Relaxed structures from a DFT study of Si on Ge's site at the 30° Shockley partial in Ge (Fd-3m)

They can include metastable forms and reference structures, such as a clean host or a free molecule. Learned potentials proposed many of the starting structures, and made any amorphous part.

The defect in the dipole's cell (Ge575Si), relaxed in r2SCAN:
576
Lattice="21.4749 -19.7064 0.976 20.3655 19.7064 -0.8394 0 0 16.0607" pbc="T T T"
Ge 12.514 9.423 -0.338
Ge 28.772 10.252 -0.281
Ge 17.225 6.145 -0.163
Ge 26.494 6.961 -0.191
Ge 26.472 9.411 -0.199
Ge 14.853 10.238 -0.216
Ge 14.879 12.709 -0.192
Ge 21.943 2.86 -0.054
Ge 17.279 3.687 -0.094
Ge 24.245 3.685 -0.082
Ge 24.189 6.139 -0.137
Ge 19.547 6.959 -0.134
Ge 19.526 9.417 -0.149
Ge 21.846 10.234 -0.145
Ge 21.853 12.692 -0.114
Ge 17.22 13.518 -0.124
Ge 24.169 13.512 -0.142
Ge 24.205 15.97 -0.075
Ge 17.279 15.979 -0.045
Ge 19.619 16.808 -0.021
Ge 19.747 -0.417 0.086
Ge 15.2 0.405 0.072
Ge 22.045 0.404 0.062
Ge 12.935 -0.43 0.153
Ge 12.97 -2.901 0.286
Ge 26.892 -2.862 0.265
Ge 29.329 -6.946 0.424
Ge 10.748 -6.303 0.459
Ge 31.664 -6.087 0.525
Ge 10.741 -3.897 0.459
Ge 31.669 -3.59 0.462
Ge 8.411 -7.023 0.584
Ge 6.141 -2.897 0.702
Ge 34.04 -2.831 0.88
Ge 6.202 -0.41 0.879
Ge 3.946 0.428 0.978
Ge 41.288 -0.425 1.11
Ge 39.003 0.418 1.171
Ge 4.232 2.886 1.204
Ge 6.602 3.687 1.282
Ge 34.263 -0.383 1.35
Ge 6.648 6.155 1.368
Ge 34.562 3.768 1.496
Ge 34.585 6.207 1.539
Ge 8.997 6.941 1.579
Ge 11.347 10.271 1.64
Ge 32.258 2.998 1.716
Ge 13.712 6.137 1.746
Ge 29.96 7.005 1.668
Ge 29.945 9.445 1.693
Ge 9.599 -0.654 1.794
Ge 11.434 2.81 1.753
Ge 13.755 3.671 1.831
Ge 27.668 6.153 1.804
Ge 16.041 6.96 1.828
Ge 16.029 9.425 1.806
Ge 25.315 10.226 1.819
Ge 25.314 12.676 1.845
Ge 18.459 2.863 1.938
Ge 25.42 2.865 1.924
Ge 20.771 3.68 1.942
Ge 27.713 3.7 1.858
Ge 20.714 6.137 1.883
Ge 23.027 6.955 1.872
Ge 23.003 9.409 1.859
Ge 18.359 10.238 1.855
Ge 18.374 12.7 1.887
Ge 20.701 13.518 1.903
Ge 30.093 -0.393 2.014
Ge 25.558 0.41 2.014
Ge 20.752 15.977 1.979
Ge 23.075 16.806 1.958
Ge 16.288 -0.42 2.134
Ge 23.257 -0.417 2.058
Ge 11.748 0.383 2.133
Ge 18.587 0.408 2.091
Ge 18.763 -16.816 2.193
Ge 21.086 -15.986 2.172
Ge 21.138 -13.527 2.247
Ge 21.069 -3.689 2.208
Ge 16.422 -2.876 2.225
Ge 23.382 -2.871 2.212
Ge 16.526 -12.687 2.306
Ge 23.464 -12.708 2.264
Ge 16.526 -10.237 2.332
Ge 23.481 -10.246 2.295
Ge 18.837 -9.419 2.292
Ge 25.81 -9.432 2.343
Ge 18.814 -6.964 2.279
Ge 25.799 -6.968 2.322
Ge 14.173 -6.166 2.346
Ge 21.127 -6.146 2.267
Ge 14.129 -3.711 2.291
Ge 28.086 -3.679 2.318
Ge 28.128 -6.145 2.403
Ge 9.582 -3.011 2.433
Ge 30.406 -2.819 2.396
Ge 32.241 0.643 2.359
Ge 30.493 -10.278 2.51
Ge 11.897 -9.462 2.456
Ge 11.882 -7.023 2.479
Ge 32.843 -6.948 2.57
Ge 7.256 -6.219 2.612
Ge 7.277 -3.78 2.655
Ge 35.192 -6.163 2.782
Ge 7.577 0.374 2.802
Ge 35.238 -3.696 2.869
Ge 37.607 -2.895 2.948
Ge 2.827 -0.427 2.978
Ge 0.542 0.416 3.039
Ge 37.893 -0.437 3.175
Ge 35.637 0.401 3.275
Ge 7.8 2.823 3.272
Ge 35.698 2.886 3.449
Ge 10.176 6.081 3.624
Ge 33.43 7.011 3.567
Ge 10.172 3.584 3.686
Ge 31.099 3.884 3.691
Ge 31.093 6.291 3.691
Ge 12.511 6.939 3.725
Ge 12.515 9.425 3.679
Ge 28.791 10.233 3.733
Ge 26.507 6.966 3.821
Ge 26.479 9.417 3.815
Ge 14.852 10.242 3.802
Ge 14.873 12.715 3.831
Ge 14.95 2.854 3.884
Ge 28.87 2.89 3.864
Ge 17.272 3.68 3.923
Ge 24.255 3.683 3.931
Ge 17.218 6.14 3.854
Ge 24.201 6.138 3.876
Ge 19.541 6.956 3.881
Ge 19.525 9.416 3.865
Ge 21.846 10.234 3.869
Ge 21.86 12.694 3.898
Ge 17.213 13.519 3.899
Ge 24.179 13.513 3.87
Ge 24.225 15.973 3.935
Ge 28.906 0.419 3.995
Ge 21.952 2.862 3.959
Ge 17.266 15.981 3.983
Ge 19.604 16.808 4.002
Ge 19.797 -0.413 4.088
Ge 26.642 -0.414 4.077
Ge 15.075 0.401 4.121
Ge 22.097 0.407 4.064
Ge 22.218 -16.818 4.172
Ge 17.635 -15.98 4.227
Ge 24.559 -15.988 4.196
Ge 17.595 -3.695 4.232
Ge 24.561 -3.696 4.245
Ge 19.898 -2.869 4.204
Ge 12.767 -0.456 4.232
Ge 17.671 -13.523 4.294
Ge 24.619 -13.526 4.275
Ge 19.987 -12.702 4.265
Ge 26.959 -12.715 4.341
Ge 19.994 -10.243 4.296
Ge 15.368 -9.422 4.35
Ge 22.313 -9.426 4.3
Ge 15.346 -6.972 4.341
Ge 22.293 -6.968 4.285
Ge 24.615 -6.154 4.313
Ge 17.652 -6.149 4.287
Ge 12.971 -2.904 4.308
Ge 26.875 -2.863 4.284
Ge 13.069 -10.264 4.432
Ge 26.985 -10.245 4.366
Ge 29.334 -6.948 4.438
Ge 29.325 -9.432 4.488
Ge 10.7 -6.175 4.484
Ge 31.673 -6.094 4.537
Ge 10.683 -3.712 4.491
Ge 31.686 -3.6 4.473
Ge 8.408 -7.025 4.6
Ge 6.184 -2.926 4.708
Ge 6.398 -0.459 4.824
Ge 34.075 -2.855 4.877
Ge 4.096 0.407 4.941
Ge 32.311 0.637 4.923
Ge 41.224 -0.426 5.174
Ge 38.938 0.415 5.249
Ge 4.254 2.876 5.207
Ge 34.448 -0.422 5.257
Ge 6.615 3.678 5.277
Ge 6.657 6.149 5.372
Ge 34.586 3.777 5.478
Ge 34.593 6.213 5.548
Ge 32.292 2.989 5.598
Ge 9.002 6.939 5.59
Ge 29.955 7.013 5.74
Ge 29.944 9.45 5.738
Ge 11.345 10.272 5.656
Ge 11.403 2.792 5.783
Ge 13.701 6.125 5.766
Ge 27.662 6.157 5.827
Ge 16.033 6.951 5.844
Ge 16.027 9.418 5.82
Ge 25.314 10.223 5.834
Ge 30.266 -0.366 5.924
Ge 18.464 2.863 5.95
Ge 25.414 2.867 5.949
Ge 13.737 3.653 5.852
Ge 27.706 3.703 5.868
Ge 20.716 6.137 5.895
Ge 23.029 6.954 5.882
Ge 23.002 9.408 5.872
Ge 18.358 10.232 5.869
Ge 18.38 12.693 5.899
Ge 25.308 12.672 5.866
Ge 20.706 13.516 5.915
Ge 20.775 3.681 5.954
Ge 20.76 15.975 5.986
Ge 23.086 16.807 5.964
Ge 16.326 -0.421 6.099
Ge 23.228 -0.418 6.109
Ge 18.616 0.409 6.073
Ge 25.518 0.411 6.083
Ge 18.752 -16.817 6.219
Ge 21.078 -15.985 6.196
Ge 21.066 -3.691 6.226
Ge 16.427 -2.877 6.231
Ge 23.377 -2.872 6.231
Ge 21.133 -13.525 6.267
Ge 16.532 -12.683 6.315
Ge 23.46 -12.702 6.282
Ge 16.527 -10.234 6.347
Ge 23.481 -10.241 6.312
Ge 18.838 -9.418 6.309
Ge 18.811 -6.964 6.299
Ge 25.806 -6.96 6.337
Ge 21.124 -6.147 6.286
Ge 14.136 -3.714 6.312
Ge 28.102 -3.662 6.328
Ge 11.574 0.356 6.256
Ge 11.897 -9.465 6.443
Ge 25.812 -9.426 6.361
Ge 11.887 -7.028 6.442
Ge 14.179 -6.168 6.354
Ge 28.138 -6.134 6.414
Ge 30.436 -2.802 6.397
Ge 30.494 -10.28 6.524
Ge 32.837 -6.947 6.591
Ge 7.249 -6.226 6.632
Ge 9.549 -3.001 6.582
Ge 7.254 -3.789 6.704
Ge 35.182 -6.157 6.809
Ge 35.223 -3.686 6.906
Ge 2.897 -0.425 6.936
Ge 7.391 0.412 6.926
Ge 37.584 -2.886 6.976
Ge 0.61 0.416 7.011
Ge 37.737 -0.416 7.244
Ge 9.528 -0.648 7.257
Ge 7.764 2.845 7.305
Ge 35.434 0.449 7.363
Ge 35.654 2.916 7.474
Ge 10.167 6.085 7.643
Ge 33.434 7.011 7.581
Ge 10.153 3.59 7.707
Ge 31.159 3.694 7.692
Ge 31.142 6.158 7.699
Ge 12.505 6.939 7.742
Ge 12.514 9.423 7.693
Ge 28.773 10.251 7.75
Ge 26.495 6.961 7.839
Ge 26.473 9.411 7.831
Ge 14.853 10.237 7.816
Ge 14.879 12.708 7.841
Ge 14.965 2.853 7.896
Ge 28.869 2.893 7.873
Ge 17.28 3.687 7.936
Ge 24.245 3.685 7.948
Ge 17.225 6.145 7.867
Ge 24.189 6.139 7.893
Ge 19.547 6.958 7.896
Ge 19.526 9.417 7.881
Ge 21.847 10.233 7.885
Ge 21.853 12.692 7.916
Ge 17.22 13.517 7.907
Ge 24.169 13.512 7.888
Ge 29.078 0.446 7.951
Ge 21.943 2.86 7.976
Ge 17.279 15.979 7.987
Ge 24.205 15.969 7.955
Ge 19.62 16.808 8.01
Ge 19.748 -0.416 8.117
Ge 26.77 -0.411 8.061
Ge 15.2 0.405 8.102
Ge 22.047 0.404 8.093
Ge 22.234 -16.817 8.18
Ge 17.614 -15.983 8.247
Ge 24.573 -15.99 8.2
Ge 17.586 -3.693 8.25
Ge 19.889 -2.871 8.221
Ge 12.935 -0.43 8.183
Ge 17.661 -13.524 8.312
Ge 24.626 -13.528 8.283
Ge 19.98 -12.703 8.283
Ge 19.994 -10.244 8.312
Ge 22.314 -9.425 8.316
Ge 22.299 -6.965 8.299
Ge 17.64 -6.149 8.305
Ge 24.622 -6.148 8.327
Ge 24.568 -3.688 8.257
Ge 12.97 -2.901 8.316
Ge 26.891 -2.864 8.297
Ge 26.966 -12.723 8.351
Ge 26.987 -10.25 8.379
Ge 13.051 -10.248 8.448
Ge 15.362 -9.429 8.366
Ge 15.334 -6.978 8.36
Ge 29.324 -9.433 8.502
Ge 29.328 -6.948 8.455
Ge 10.748 -6.304 8.49
Ge 10.741 -3.897 8.489
Ge 31.666 -3.592 8.495
Ge 8.411 -7.024 8.615
Ge 31.663 -6.089 8.557
Ge 6.142 -2.897 8.732
Ge 34.037 -2.829 8.911
Ge 6.202 -0.411 8.908
Ge 3.946 0.428 9.008
Ge 41.289 -0.425 9.144
Ge 39.004 0.417 9.207
Ge 4.232 2.886 9.234
Ge 6.602 3.687 9.313
Ge 34.257 -0.382 9.39
Ge 6.648 6.155 9.399
Ge 34.562 3.767 9.528
Ge 34.584 6.206 9.57
Ge 8.997 6.941 9.61
Ge 29.959 7.007 9.703
Ge 29.945 9.446 9.726
Ge 11.347 10.27 9.67
Ge 9.599 -0.654 9.824
Ge 11.434 2.81 9.783
Ge 32.258 2.995 9.754
Ge 13.712 6.137 9.777
Ge 27.667 6.155 9.835
Ge 16.029 9.424 9.837
Ge 25.315 10.226 9.849
Ge 13.755 3.671 9.862
Ge 27.71 3.702 9.888
Ge 20.714 6.137 9.913
Ge 16.041 6.959 9.858
Ge 23.027 6.955 9.902
Ge 23.003 9.409 9.889
Ge 18.359 10.237 9.885
Ge 18.375 12.699 9.918
Ge 25.314 12.676 9.875
Ge 20.702 13.517 9.934
Ge 25.557 0.41 10.049
Ge 18.459 2.862 9.968
Ge 25.418 2.866 9.956
Ge 20.771 3.68 9.972
Ge 20.753 15.976 10.009
Ge 23.075 16.806 9.988
Ge 23.256 -0.417 10.091
Ge 30.094 -0.39 10.053
Ge 18.587 0.408 10.121
Ge 18.764 -16.816 10.224
Ge 21.087 -15.986 10.203
Ge 21.069 -3.69 10.239
Ge 23.382 -2.871 10.243
Ge 16.287 -0.42 10.164
Ge 11.748 0.382 10.163
Ge 21.138 -13.527 10.278
Ge 16.526 -12.687 10.337
Ge 23.465 -12.708 10.294
Ge 23.481 -10.246 10.326
Ge 18.837 -9.419 10.323
Ge 18.813 -6.965 10.309
Ge 21.127 -6.146 10.298
Ge 14.129 -3.711 10.322
Ge 28.085 -3.68 10.349
Ge 16.422 -2.876 10.255
Ge 16.525 -10.237 10.362
Ge 25.81 -9.432 10.374
Ge 25.799 -6.968 10.353
Ge 14.173 -6.166 10.377
Ge 28.127 -6.146 10.434
Ge 30.405 -2.819 10.428
Ge 32.241 0.643 10.429
Ge 30.493 -10.279 10.54
Ge 11.897 -9.461 10.487
Ge 11.882 -7.022 10.51
Ge 9.582 -3.011 10.463
Ge 32.843 -6.949 10.6
Ge 7.256 -6.219 10.642
Ge 7.277 -3.78 10.685
Ge 35.19 -6.16 10.814
Ge 7.577 0.374 10.832
Ge 35.235 -3.691 10.901
Ge 37.606 -2.895 10.979
Ge 2.829 -0.427 11.009
Ge 0.545 0.416 11.071
Ge 37.889 -0.438 11.211
Ge 35.631 0.4 11.312
Ge 7.801 2.823 11.302
Ge 35.701 2.885 11.479
Ge 33.43 7.011 11.597
Ge 10.172 3.584 11.716
Ge 31.1 3.882 11.725
Ge 10.176 6.081 11.654
Ge 31.094 6.289 11.725
Ge 12.515 9.424 11.709
Ge 12.511 6.939 11.756
Ge 26.479 9.418 11.845
Ge 14.852 10.242 11.832
Ge 28.789 10.235 11.764
Ge 14.95 2.854 11.914
Ge 28.869 2.893 11.893
Ge 17.218 6.14 11.884
Ge 24.2 6.139 11.906
Ge 19.541 6.956 11.912
Ge 26.506 6.967 11.852
Ge 19.525 9.415 11.895
Ge 21.846 10.234 11.899
Ge 14.873 12.715 11.861
Ge 21.86 12.694 11.929
Ge 17.214 13.519 11.929
Ge 24.179 13.513 11.9
Ge 28.91 0.423 12.03
Ge 21.951 2.862 11.99
Ge 17.272 3.679 11.954
Ge 24.254 3.683 11.962
Ge 17.266 15.98 12.012
Ge 24.225 15.973 11.965
Ge 19.605 16.808 12.032
Ge 19.796 -0.414 12.118
Ge 26.645 -0.413 12.112
Ge 22.094 0.407 12.095
Ge 22.219 -16.818 12.203
Ge 24.559 -15.988 12.226
Ge 19.897 -2.869 12.235
Ge 15.074 0.401 12.152
Ge 17.636 -15.979 12.257
Ge 17.672 -13.523 12.324
Ge 24.619 -13.526 12.305
Ge 19.987 -12.702 12.296
Ge 19.994 -10.243 12.327
Ge 22.314 -9.426 12.33
Ge 22.293 -6.967 12.316
Ge 24.615 -6.153 12.344
Ge 17.651 -6.149 12.318
Ge 17.595 -3.695 12.263
Ge 24.561 -3.695 12.275
Ge 12.971 -2.904 12.339
Ge 26.876 -2.862 12.315
Ge 12.767 -0.456 12.262
Ge 26.959 -12.715 12.372
Ge 26.986 -10.245 12.396
Ge 15.368 -9.422 12.38
Ge 15.346 -6.972 12.372
Ge 13.069 -10.265 12.462
Ge 29.325 -9.432 12.518
Ge 29.334 -6.948 12.468
Ge 10.7 -6.174 12.515
Ge 10.683 -3.711 12.521
Ge 31.686 -3.603 12.502
Ge 8.407 -7.024 12.631
Ge 31.672 -6.096 12.567
Ge 6.185 -2.926 12.738
Ge 34.068 -2.844 12.906
Ge 6.399 -0.459 12.854
Si 32.306 0.645 12.943
Ge 4.097 0.407 12.972
Ge 41.226 -0.426 13.204
Ge 4.255 2.876 13.237
Ge 34.401 -0.399 13.284
Ge 38.941 0.415 13.279
Ge 6.616 3.678 13.308
Ge 6.657 6.149 13.403
Ge 34.581 3.768 13.505
Ge 32.292 2.951 13.62
Ge 34.588 6.207 13.578
Ge 9.002 6.939 13.62
Ge 11.346 10.272 13.686
Ge 11.403 2.792 13.813
Ge 13.701 6.124 13.797
Ge 29.953 7.016 13.77
Ge 29.943 9.452 13.768
Ge 30.305 -0.347 13.942
Ge 13.737 3.652 13.882
Ge 27.705 3.704 13.899
Ge 20.716 6.138 13.925
Ge 27.661 6.157 13.857
Ge 16.033 6.951 13.874
Ge 23.028 6.954 13.913
Ge 16.027 9.417 13.85
Ge 23.002 9.408 13.902
Ge 18.359 10.231 13.9
Ge 25.313 10.223 13.865
Ge 18.38 12.693 13.929
Ge 25.308 12.672 13.896
Ge 20.707 13.516 13.945
Ge 18.463 2.863 13.98
Ge 25.413 2.867 13.98
Ge 20.774 3.682 13.985
Ge 20.761 15.975 14.016
Ge 23.086 16.807 13.994
Ge 16.325 -0.421 14.129
Ge 23.226 -0.418 14.139
Ge 18.615 0.409 14.103
Ge 25.516 0.412 14.113
Ge 18.753 -16.817 14.249
Ge 21.079 -15.984 14.226
Ge 21.134 -13.524 14.297
Ge 16.529 -12.688 14.346
Ge 23.461 -12.701 14.313
Ge 23.482 -10.239 14.342
Ge 18.837 -9.42 14.34
Ge 18.811 -6.965 14.329
Ge 21.123 -6.148 14.316
Ge 14.135 -3.714 14.343
Ge 21.065 -3.691 14.257
Ge 16.427 -2.877 14.261
Ge 23.376 -2.873 14.261
Ge 11.574 0.356 14.287
Ge 16.525 -10.237 14.377
Ge 25.814 -9.423 14.391
Ge 25.809 -6.956 14.367
Ge 14.179 -6.168 14.385
Ge 28.142 -6.128 14.444
Ge 28.109 -3.654 14.358
Ge 30.444 -2.79 14.423
Ge 11.897 -9.465 14.474
Ge 11.887 -7.028 14.473
Ge 30.494 -10.28 14.555
Ge 32.837 -6.948 14.621
Ge 9.549 -3 14.613
Ge 7.248 -6.225 14.663
Ge 7.254 -3.788 14.734
Ge 35.181 -6.154 14.836
Ge 35.221 -3.682 14.932
Ge 37.583 -2.885 15.004
Ge 2.898 -0.425 14.966
Ge 0.613 0.417 15.04
Ge 7.391 0.412 14.957
Ge 9.528 -0.648 15.288
Ge 37.732 -0.415 15.267
Ge 7.764 2.846 15.336
Ge 35.428 0.45 15.383
Ge 35.653 2.915 15.503
Ge 33.433 7.01 15.61
Ge 10.153 3.591 15.738
Ge 31.162 3.69 15.711
Ge 10.167 6.085 15.674
Ge 31.143 6.155 15.723
Ge 12.505 6.939 15.772
Ge 14.965 2.853 15.926
Ge 28.871 2.892 15.901
Ge 29.086 0.445 15.969
Ge 26.775 -0.41 16.085
Ge 22.235 -16.817 16.21
Ge 24.573 -15.989 16.23
Ge 17.613 -15.983 16.277
Ge 17.661 -13.524 16.342
Ge 24.626 -13.528 16.313
Ge 19.98 -12.703 16.313
Ge 19.994 -10.244 16.342
Ge 22.315 -9.424 16.346
Ge 22.299 -6.965 16.33
Ge 17.64 -6.149 16.335
Ge 17.586 -3.693 16.28
Ge 24.569 -3.687 16.287
Ge 19.889 -2.871 16.252
Ge 26.967 -12.722 16.381
Ge 26.988 -10.249 16.409
Ge 15.361 -9.429 16.396
Ge 15.334 -6.978 16.39
Ge 24.622 -6.147 16.357
Ge 13.051 -10.249 16.478
Ge 29.325 -9.432 16.532
